Relaxed structures: Pm-3m Ti3AlN(100) on Fm-3m TaN(100)

5 cells of Ti3AlN(100) on 9 of TaN(100), with [02-1] along [011]; the film is strained by +1.3% and +1.3% in the plane and −1.2% along its normal. The learned potential PET-MAD placed the film on the substrate, for up to three pairs of terminations. DFT then relaxed up to 6 Å on each side of the interface, with the rest of the substrate held and the rest of the film rigid, and the same atoms of each slab alone.

The interface (15 Al, 69 N, 54 Ta and 45 Ti atoms), relaxed in r2SCAN+rVV10:
183
Lattice="9.3095 0 0 0 9.3095 0 0 0 38.4" pbc="T T F"
N 2.826 3.003 7.244
N 5.929 3.003 7.244
N 9.032 3.003 7.244
N 2.826 6.106 7.244
N 5.929 6.106 7.244
N 9.032 6.106 7.244
N 2.826 9.209 7.244
N 5.929 9.209 7.244
N 9.032 9.209 7.244
Ta 1.272 1.448 7.605
Ta 4.376 1.448 7.605
Ta 7.479 1.448 7.605
Ta 1.272 4.551 7.605
Ta 4.376 4.551 7.605
Ta 7.479 4.551 7.605
Ta 1.272 7.654 7.605
Ta 4.376 7.654 7.605
Ta 7.479 7.654 7.605
Ta 2.865 3.025 9.53
Ta 5.969 3.025 9.53
Ta 9.072 3.025 9.53
Ta 2.865 6.128 9.53
Ta 5.969 6.128 9.53
Ta 9.072 6.128 9.53
Ta 2.865 9.231 9.53
Ta 5.969 9.231 9.53
Ta 9.072 9.231 9.53
N 1.314 1.476 9.781
N 4.418 1.476 9.781
N 7.521 1.476 9.781
N 1.314 4.58 9.781
N 4.418 4.58 9.781
N 7.521 4.58 9.781
N 1.314 7.683 9.781
N 4.418 7.683 9.781
N 7.521 7.683 9.781
N 2.802 3.011 11.785
N 5.905 3.011 11.785
N 9.009 3.011 11.785
N 2.802 6.114 11.785
N 5.905 6.114 11.785
N 9.009 6.114 11.785
N 2.802 9.217 11.785
N 5.905 9.217 11.785
N 9.009 9.217 11.785
Ta 1.259 1.462 11.996
Ta 4.362 1.462 11.996
Ta 7.465 1.462 11.996
Ta 1.259 4.565 11.996
Ta 4.362 4.565 11.996
Ta 7.465 4.565 11.996
Ta 1.259 7.668 11.996
Ta 4.362 7.668 11.996
Ta 7.465 7.668 11.996
Ta 0.099 3.075 13.947
Ta 6.263 3.02 13.981
Ta 3.203 3.061 13.977
Ta 3.194 6.136 13.96
Ta 6.274 6.127 13.978
Ta 0.125 6.162 13.97
Ta 6.274 9.225 13.95
Ta 0.094 9.254 13.95
Ta 3.207 9.273 13.956
N 1.632 1.498 14.249
N 7.822 1.49 14.216
N 7.825 4.608 14.194
N 7.824 7.683 14.178
N 4.711 1.49 14.326
N 1.636 4.593 14.305
N 4.721 4.594 14.338
N 1.635 7.731 14.302
N 4.705 7.698 14.275
N 3.13 6.134 16.115
N 0.038 3.1 16.174
N 0.017 6.215 16.21
N 0.056 9.228 16.219
N 6.18 9.197 16.2
N 6.139 3.032 16.305
N 6.278 6.155 16.266
Ta 7.781 7.82 16.345
N 3.105 0.008 16.39
Ta 7.698 1.489 16.395
Ta 1.429 1.566 16.426
N 3.136 3.012 16.354
Ta 7.73 4.496 16.371
Ta 4.63 7.591 16.53
Ta 1.701 7.697 16.496
Ta 4.712 1.38 16.585
Ta 1.639 4.717 16.558
Ta 4.662 4.669 16.608
Ta 9.216 3.279 18.35
Ta 0.227 6.224 18.425
N 7.789 7.614 18.379
Ta 9 0.343 18.498
N 1.53 1.637 18.506
Ta 6.052 8.918 18.498
Ta 3.008 3.295 18.576
Ta 6.727 5.702 18.58
N 1.185 8.115 18.564
N 4.457 1.501 18.688
Ta 6.355 2.602 18.746
N 4.96 4.349 18.735
Ta 3.017 9.136 18.721
N 2.241 5.323 18.772
Ta 4.038 6.442 19.117
N 8.48 4.973 19.596
N 8.441 2.004 19.76
N 4.639 8.366 19.949
Ti 1.213 2.055 20.571
Ti 0.809 8.301 20.623
Ti 4.521 1.067 20.698
Ti 5.029 4.215 20.775
Ti 2.183 5.031 20.776
N 2.451 0.339 20.857
Ti 7.515 0.59 20.887
N 6.097 2.385 20.921
Ti 7.886 3.543 20.948
N 4.135 5.98 21.13
Ti 6.035 7.26 21.149
N 8.026 7.901 21.178
N 0.639 3.982 21.285
Ti 8.813 6.004 21.287
Ti 3.356 7.849 21.471
Ti 2.311 0.521 23.011
Ti 6.134 2.316 23
Al 3.345 3.162 23.087
Al 6.993 5.087 23.112
Ti 4.184 5.772 23.127
Al 8.926 1.387 23.175
Ti 0.575 4.016 23.188
Al 1.453 6.9 23.151
Ti 8.09 8.059 23.168
Al 5.247 8.898 23.159
Ti 6.122 6.968 25.032
Ti 3.311 7.859 24.992
N 2.435 0.417 25.086
Ti 4.284 1.349 25.122
N 6.12 2.304 25.091
N 4.264 6.025 25.144
Ti 8.92 6.025 25.056
Ti 7.098 0.486 25.174
Ti 1.474 2.267 25.198
Ti 7.964 3.242 25.17
N 0.528 4.15 25.181
Ti 5.183 4.133 25.164
Ti 2.421 5.022 25.189
N 7.994 7.899 25.165
Ti 0.562 8.833 25.19
Al 8.929 1.362 27.145
Al 3.343 3.224 27.145
Al 7.067 5.086 27.145
Al 1.481 6.947 27.145
Al 5.205 8.809 27.145
Ti 2.411 0.431 27.163
Ti 6.135 2.293 27.163
Ti 0.549 4.155 27.163
Ti 4.273 6.017 27.163
Ti 7.996 7.879 27.163
N 2.412 0.432 29.191
Ti 7.065 0.432 29.167
Ti 4.273 1.36 29.168
Ti 1.48 2.294 29.167
N 6.135 2.294 29.191
Ti 7.996 3.222 29.168
N 0.55 4.156 29.191
Ti 5.203 4.156 29.167
Ti 2.411 5.084 29.168
N 4.273 6.018 29.191
Ti 8.927 6.018 29.167
Ti 6.135 6.946 29.168
Ti 3.341 7.88 29.167
N 7.997 7.88 29.191
Ti 0.549 8.808 29.168
Al 8.929 1.364 31.091
Al 3.343 3.225 31.091
Al 7.067 5.087 31.091
Al 1.481 6.949 31.091
Al 5.205 8.811 31.091
Ti 2.408 0.429 31.167
Ti 6.132 2.291 31.167
Ti 0.546 4.153 31.167
Ti 4.27 6.015 31.167
Ti 7.994 7.877 31.167

The strained slab of Pm-3m Ti3AlN(100) alone (15 Al, 15 N and 45 Ti atoms), relaxed in r2SCAN+rVV10:
75
Lattice="9.3095 0 0 0 9.3095 0 0 0 24" pbc="T T F"
N 2.141 0.297 6.902
N 5.864 2.159 6.902
N 0.279 4.021 6.902
N 4.003 5.883 6.902
N 7.726 7.745 6.902
Ti 6.795 0.297 7.226
Ti 4.002 1.229 7.226
Ti 1.209 2.159 7.226
Ti 7.726 3.091 7.226
Ti 4.933 4.021 7.226
Ti 2.14 4.953 7.226
Ti 8.657 5.883 7.226
Ti 5.864 6.814 7.226
Ti 3.071 7.745 7.226
Ti 0.278 8.676 7.226
Al 8.657 1.229 9.045
Al 3.071 3.091 9.045
Al 6.795 4.952 9.045
Al 1.209 6.814 9.045
Al 4.933 8.676 9.045
Ti 2.14 0.298 9.062
Ti 5.864 2.16 9.062
Ti 0.278 4.022 9.062
Ti 4.002 5.884 9.062
Ti 7.726 7.745 9.062
N 2.139 0.299 11.07
Ti 6.795 0.299 11.085
Ti 4.002 1.228 11.085
Ti 1.209 2.161 11.085
N 5.863 2.161 11.07
Ti 7.726 3.09 11.085
N 0.278 4.023 11.07
Ti 4.933 4.023 11.085
Ti 2.14 4.952 11.085
N 4.001 5.885 11.07
Ti 8.657 5.885 11.085
Ti 5.864 6.814 11.085
Ti 3.071 7.746 11.085
N 7.725 7.746 11.07
Ti 0.278 8.676 11.085
Ti 2.14 0.298 13.098
Al 8.658 1.229 13.08
Ti 5.864 2.16 13.098
Al 3.072 3.091 13.08
Ti 0.278 4.022 13.098
Al 6.796 4.952 13.08
Ti 4.002 5.884 13.098
Al 1.21 6.814 13.08
Ti 7.726 7.746 13.098
Al 4.934 8.676 13.08
N 2.141 0.299 15.125
Ti 6.795 0.299 15.101
Ti 4.002 1.227 15.103
Ti 1.209 2.161 15.101
N 5.864 2.161 15.125
Ti 7.726 3.089 15.103
N 0.279 4.023 15.125
Ti 4.933 4.023 15.101
Ti 2.14 4.951 15.103
N 4.003 5.885 15.125
Ti 8.656 5.885 15.101
Ti 5.864 6.813 15.103
Ti 3.071 7.747 15.101
N 7.726 7.747 15.125
Ti 0.278 8.675 15.103
Al 8.658 1.23 17.026
Al 3.072 3.092 17.026
Al 6.796 4.954 17.026
Al 1.21 6.816 17.026
Al 4.934 8.678 17.026
Ti 2.137 0.296 17.102
Ti 5.861 2.158 17.102
Ti 0.275 4.02 17.102
Ti 3.999 5.882 17.102
Ti 7.723 7.744 17.102

The interface (15 Al, 69 N, 54 Ta and 45 Ti atoms), relaxed in r2SCAN+rVV10:
183
Lattice="9.3095 0 0 0 9.3095 0 0 0 38.4" pbc="T T F"
N 2.826 3.003 7.344
N 5.929 3.003 7.344
N 9.032 3.003 7.344
N 2.826 6.106 7.344
N 5.929 6.106 7.344
N 9.032 6.106 7.344
N 2.826 9.209 7.344
N 5.929 9.209 7.344
N 9.032 9.209 7.344
Ta 1.272 1.448 7.705
Ta 4.376 1.448 7.705
Ta 7.479 1.448 7.705
Ta 1.272 4.551 7.705
Ta 4.376 4.551 7.705
Ta 7.479 4.551 7.705
Ta 1.272 7.654 7.705
Ta 4.376 7.654 7.705
Ta 7.479 7.654 7.705
Ta 2.865 3.025 9.631
Ta 5.969 3.025 9.631
Ta 9.072 3.025 9.631
Ta 2.865 6.128 9.631
Ta 5.969 6.128 9.631
Ta 9.072 6.128 9.631
Ta 2.865 9.231 9.631
Ta 5.969 9.231 9.631
Ta 9.072 9.231 9.631
N 1.314 1.476 9.882
N 4.418 1.476 9.882
N 7.521 1.476 9.882
N 1.314 4.58 9.882
N 4.418 4.58 9.882
N 7.521 4.58 9.882
N 1.314 7.683 9.882
N 4.418 7.683 9.882
N 7.521 7.683 9.882
N 2.802 3.011 11.885
N 5.905 3.011 11.885
N 9.009 3.011 11.885
N 2.802 6.114 11.885
N 5.905 6.114 11.885
N 9.009 6.114 11.885
N 2.802 9.217 11.885
N 5.905 9.217 11.885
N 9.009 9.217 11.885
Ta 1.259 1.462 12.097
Ta 4.362 1.462 12.097
Ta 7.465 1.462 12.097
Ta 1.259 4.565 12.097
Ta 4.362 4.565 12.097
Ta 7.465 4.565 12.097
Ta 1.259 7.668 12.097
Ta 4.362 7.668 12.097
Ta 7.465 7.668 12.097
Ta 0.006 0.162 14.068
Ta 3.104 0.156 14.054
Ta 6.214 0.167 14.053
Ta 0.011 3.268 14.053
Ta 3.101 3.274 14.059
Ta 6.211 3.26 14.063
Ta 0.005 6.368 14.053
Ta 3.113 6.363 14.06
Ta 6.216 6.355 14.061
N 1.544 1.705 14.394
N 4.637 1.704 14.385
N 7.753 1.706 14.394
N 1.546 4.813 14.394
N 4.644 4.804 14.399
N 7.756 4.803 14.39
N 1.541 7.903 14.39
N 4.652 7.902 14.384
N 7.749 7.909 14.383
N 3.035 0.061 16.311
N 6.167 0.156 16.302
N 9.29 3.188 16.304
N 9.202 6.327 16.314
N 9.25 0.099 16.39
N 3.068 3.189 16.363
N 6.154 3.234 16.355
N 3.029 6.295 16.364
N 6.106 6.324 16.357
Ta 1.532 1.613 16.597
Ta 4.624 1.624 16.586
Ta 7.732 1.7 16.604
Ta 1.44 4.723 16.584
Ta 4.577 4.76 16.613
Ta 7.709 4.776 16.588
Ta 1.465 7.819 16.595
Ta 4.577 7.912 16.586
Ta 7.637 7.878 16.589
Ta 3.027 0.35 18.543
Ta 9.069 3.181 18.543
Ta 0.19 6.373 18.54
Ta 6.216 9.236 18.534
Ta 6.043 3.13 18.593
Ta 2.983 3.387 18.595
Ta 6.302 6.195 18.591
Ta 3.223 6.442 18.587
Ta 9.291 0.132 18.776
N 7.591 1.586 18.827
N 1.441 1.83 18.808
N 4.643 4.798 18.831
N 7.827 7.754 18.802
N 1.672 7.977 18.799
N 4.573 1.677 18.867
N 7.752 4.729 18.879
N 1.52 4.836 18.863
N 4.686 7.89 18.861
Ti 4.636 4.78 20.807
Ti 7.067 1.192 20.862
Al 3.936 1.786 20.885
Ti 1.05 2.347 20.858
Al 7.633 4.079 20.889
Al 1.637 5.477 20.885
Ti 8.222 7.22 20.851
Al 5.331 7.78 20.878
Ti 2.189 8.357 20.85
Al 9.289 0.128 21.492
Ti 5.697 2.988 22.732
Ti 2.843 3.719 22.736
Ti 6.426 5.845 22.724
Ti 3.573 6.574 22.728
Ti 4.634 0.124 22.896
N 6.518 1.103 22.881
N 0.958 2.895 22.881
N 4.635 4.781 22.861
Ti 9.288 4.782 22.896
N 8.309 6.668 22.877
N 2.747 8.455 22.875
Ti 1.913 1.004 23.064
Ti 8.407 2.06 23.063
Ti 0.859 7.499 23.064
Ti 7.356 8.556 23.064
Ti 6.426 1.137 24.927
Al 3.726 1.999 24.927
Ti 0.987 2.989 24.928
Al 7.414 3.871 24.928
Ti 4.638 4.783 24.888
Al 1.854 5.689 24.927
Ti 8.275 6.57 24.926
Al 5.542 7.561 24.927
Ti 2.844 8.422 24.926
Al 9.289 0.125 24.959
Ti 4.633 0.123 26.934
Ti 1.841 1.058 26.934
N 6.495 1.057 26.941
Ti 8.357 1.984 26.934
N 0.909 2.919 26.941
Ti 5.565 2.92 26.934
Ti 2.771 3.846 26.934
N 4.633 4.781 26.941
Ti 9.289 4.782 26.934
Ti 6.495 5.708 26.934
Ti 3.703 6.644 26.934
N 8.357 6.643 26.941
Ti 0.909 7.57 26.934
N 2.771 8.505 26.941
Ti 7.427 8.506 26.934
Al 9.29 0.125 28.966
Ti 6.495 1.057 28.959
Al 3.704 1.987 28.966
Ti 0.909 2.919 28.959
Al 7.428 3.849 28.966
Ti 4.633 4.781 28.959
Al 1.842 5.711 28.966
Ti 8.357 6.643 28.959
Al 5.566 7.573 28.966
Ti 2.771 8.505 28.959
Ti 4.633 0.124 30.794
Ti 1.841 1.053 30.792
Ti 8.357 1.986 30.794
Ti 5.565 2.915 30.792
Ti 2.772 3.847 30.794
Ti 9.289 4.777 30.792
Ti 6.495 5.709 30.794
Ti 3.703 6.639 30.792
Ti 0.91 7.571 30.794
Ti 7.427 8.501 30.792
N 6.497 1.054 31.123
N 0.911 2.916 31.123
N 4.635 4.777 31.123
N 8.359 6.639 31.123
N 2.773 8.501 31.123

The strained slab of Pm-3m Ti3AlN(100) alone (15 Al, 15 N and 45 Ti atoms), relaxed in r2SCAN+rVV10:
75
Lattice="9.3095 0 0 0 9.3095 0 0 0 24" pbc="T T F"
Ti 6.285 0.917 6.894
Al 3.491 1.848 6.928
Ti 0.699 2.779 6.894
Al 7.215 3.71 6.928
Ti 4.423 4.641 6.894
Al 1.629 5.572 6.928
Ti 8.146 6.502 6.894
Al 5.353 7.434 6.928
Ti 2.56 8.364 6.894
Al 9.077 9.296 6.928
Ti 1.629 0.917 8.938
N 6.284 0.917 8.861
Ti 8.146 1.848 8.939
N 0.698 2.779 8.861
Ti 5.353 2.779 8.938
Ti 2.56 3.71 8.938
N 4.422 4.641 8.861
Ti 9.077 4.641 8.938
Ti 6.284 5.572 8.938
Ti 3.491 6.503 8.938
N 8.146 6.503 8.861
Ti 0.698 7.434 8.939
N 2.56 8.365 8.861
Ti 7.215 8.365 8.939
Ti 4.422 9.296 8.938
Ti 6.283 0.917 10.895
Al 3.491 1.848 10.907
Ti 0.698 2.779 10.895
Al 7.214 3.71 10.907
Ti 4.422 4.641 10.895
Al 1.629 5.572 10.907
Ti 8.145 6.503 10.895
Al 5.353 7.434 10.907
Ti 2.56 8.365 10.895
Al 9.076 9.296 10.907
Ti 1.629 0.92 12.913
N 6.282 0.918 12.92
Ti 8.145 1.846 12.913
N 0.697 2.78 12.92
Ti 5.353 2.782 12.913
Ti 2.559 3.707 12.913
N 4.421 4.642 12.92
Ti 9.076 4.644 12.913
Ti 6.283 5.569 12.913
Ti 3.491 6.505 12.913
N 8.144 6.504 12.92
Ti 0.697 7.431 12.913
N 2.559 8.366 12.92
Ti 7.215 8.367 12.913
Ti 4.421 9.293 12.913
Ti 6.282 0.918 14.937
Al 3.492 1.848 14.945
Ti 0.697 2.78 14.937
Al 7.216 3.71 14.945
Ti 4.42 4.642 14.937
Al 1.63 5.572 14.945
Ti 8.144 6.504 14.937
Al 5.354 7.434 14.945
Ti 2.558 8.366 14.937
Al 9.078 9.296 14.945
Ti 1.629 0.915 16.771
Ti 8.145 1.847 16.773
Ti 5.353 2.777 16.771
Ti 2.559 3.709 16.773
Ti 9.077 4.638 16.771
Ti 6.283 5.571 16.773
Ti 3.491 6.5 16.771
Ti 0.697 7.433 16.773
Ti 7.215 8.362 16.771
Ti 4.421 9.294 16.773
N 6.285 0.915 17.102
N 0.699 2.777 17.102
N 4.423 4.639 17.102
N 8.147 6.501 17.102
N 2.561 8.363 17.102
